Relaxed structures from a DFT study of Bi on Zn's site in ZnO (P63mc)

They can include metastable forms, forms that only their symmetry keeps from distorting, and reference structures, such as a clean host or a free molecule. Many lattices were held, and may come from another functional. Learned potentials proposed many of the starting structures, and made any amorphous part.

A supercell with the defect (1 Bi, 70 O and 69 Zn atoms, charge +3), relaxed in r2SCAN:
140
Lattice="0 11.2078 -5.2115 8.0885 -8.4059 -5.2115 -8.0885 -8.4059 -5.2115" pbc="T T T"
O 0.008 -9.346 -13.654
O -0.004 -3.734 -13.636
Zn -3.21 -1.896 -13.053
Zn -0.054 -7.51 -13.005
Zn -1.625 -4.667 -12.999
Zn 1.624 -4.602 -13.005
Zn 0.003 -1.849 -12.99
Zn 3.232 -1.844 -12.982
O 0.001 -13.028 -11.071
O -3.225 -7.457 -11.051
O 0.015 -7.469 -11.07
O 3.22 -7.468 -11.074
O 1.617 -4.691 -11.067
O -3.193 -1.894 -11.076
O -1.579 0.909 -11.065
O 4.818 0.913 -11.067
O -1.607 -10.254 -11.05
O 1.617 -10.264 -11.047
O -1.599 -4.679 -11.04
O 0.021 -1.88 -11.018
O 3.213 -1.878 -11.013
O -4.705 0.849 -11.018
O 1.618 0.906 -11.033
Bi -6.471 1.871 -10.699
Zn -0.114 -14.81 -10.362
Zn -1.628 -12.11 -10.427
Zn 1.614 -12.115 -10.397
Zn 0.012 -9.334 -10.41
Zn -1.598 -6.538 -10.417
Zn 1.618 -6.542 -10.405
Zn -3.211 -3.76 -10.421
Zn 0.011 -3.749 -10.406
Zn 3.222 -3.75 -10.408
Zn -4.801 -1.103 -10.383
Zn -1.596 -0.951 -10.416
Zn 1.614 -0.94 -10.353
Zn 4.831 -0.946 -10.415
Zn -3.068 1.91 -10.382
Zn 0.027 1.87 -10.428
Zn 3.209 1.868 -10.428
Zn 6.311 1.909 -10.38
O -6.471 1.868 -8.579
O -1.609 -12.146 -8.452
O -4.829 -6.521 -8.454
O -6.473 -3.734 -8.474
O -3.229 -3.724 -8.451
O 6.46 -3.726 -8.454
O -1.633 4.661 -8.465
O 1.619 4.662 -8.457
O 4.867 4.656 -8.468
O 1.617 -12.152 -8.432
O -3.21 -9.323 -8.448
O 0.015 -9.337 -8.443
O 3.219 -9.337 -8.446
O -1.607 -6.538 -8.447
O 1.617 -6.537 -8.446
O 4.842 -6.546 -8.449
O 0.001 -3.741 -8.432
O 3.232 -3.747 -8.434
O -4.868 -0.943 -8.445
O -1.631 -0.924 -8.439
O 4.865 -0.922 -8.439
O -3.245 1.875 -8.442
O -0.011 1.879 -8.449
O 3.246 1.875 -8.449
O 6.479 1.875 -8.44
O -4.845 4.678 -8.427
O 1.617 -0.928 -8.341
Zn -4.739 -10.339 -7.928
Zn -1.583 -10.283 -7.831
Zn 1.619 -10.284 -7.804
Zn 4.816 -10.28 -7.833
Zn -3.212 -7.454 -7.824
Zn 0.008 -7.473 -7.821
Zn 3.223 -7.474 -7.82
Zn -1.621 -4.674 -7.824
Zn 1.614 -4.68 -7.811
Zn 4.854 -4.682 -7.829
Zn -4.849 -4.635 -7.833
Zn -6.476 -1.89 -7.792
Zn -3.234 -1.871 -7.805
Zn -0.044 -1.889 -7.829
Zn 3.278 -1.893 -7.84
Zn 6.464 -1.874 -7.805
Zn -4.8 0.891 -7.799
Zn -1.61 0.939 -7.814
Zn 4.846 0.94 -7.809
Zn 1.617 0.993 -7.841
Zn -3.228 3.74 -7.786
Zn 3.243 3.746 -7.837
Zn -0.007 3.751 -7.833
Zn -1.646 6.52 -7.838
Zn 1.621 6.511 -7.833
O -4.858 -4.618 -5.86
O -0.008 3.759 -5.855
O 3.244 3.758 -5.856
O -1.661 6.514 -5.863
O 1.616 6.566 -5.851
O -3.26 -7.48 -5.842
O -0.005 -7.478 -5.844
O 3.24 -7.48 -5.844
O 6.501 -7.48 -5.84
O -6.468 -7.297 -5.8
O -1.638 -4.671 -5.845
O 1.618 -4.68 -5.837
O 4.872 -4.676 -5.849
O -0.018 -1.876 -5.796
O 3.26 -1.878 -5.804
O -3.244 -1.842 -5.838
O -1.626 0.95 -5.844
O 1.618 0.968 -5.807
O -3.256 3.726 -5.829
O -0.147 9.255 -5.81
Zn 1.623 -0.927 -5.612
Zn 1.618 -6.551 -5.224
Zn -1.605 -6.534 -5.226
Zn 4.842 -6.537 -5.228
Zn -4.731 -6.401 -5.153
Zn -0.006 -3.78 -5.233
Zn 3.244 -3.776 -5.237
Zn -3.229 -3.7 -5.217
Zn -4.866 -0.926 -5.202
Zn -1.645 -0.903 -5.223
Zn 4.885 -0.905 -5.226
Zn -3.252 1.865 -5.209
Zn -0.032 1.905 -5.231
Zn 3.268 1.903 -5.23
Zn -1.643 4.646 -5.213
Zn 1.618 4.662 -5.237
Zn -0.054 7.305 -5.168
O 0 -3.765 -3.245
O 3.238 -3.763 -3.246
O -3.247 -3.737 -3.241
O -1.641 -0.917 -3.235
O -0.027 1.886 -3.243
Zn -0.109 -1.933 -2.724
Zn 1.616 1.073 -2.711
Zn -1.641 0.951 -2.606
Zn -0.009 3.773 -2.62
O 1.619 -0.929 -2.531
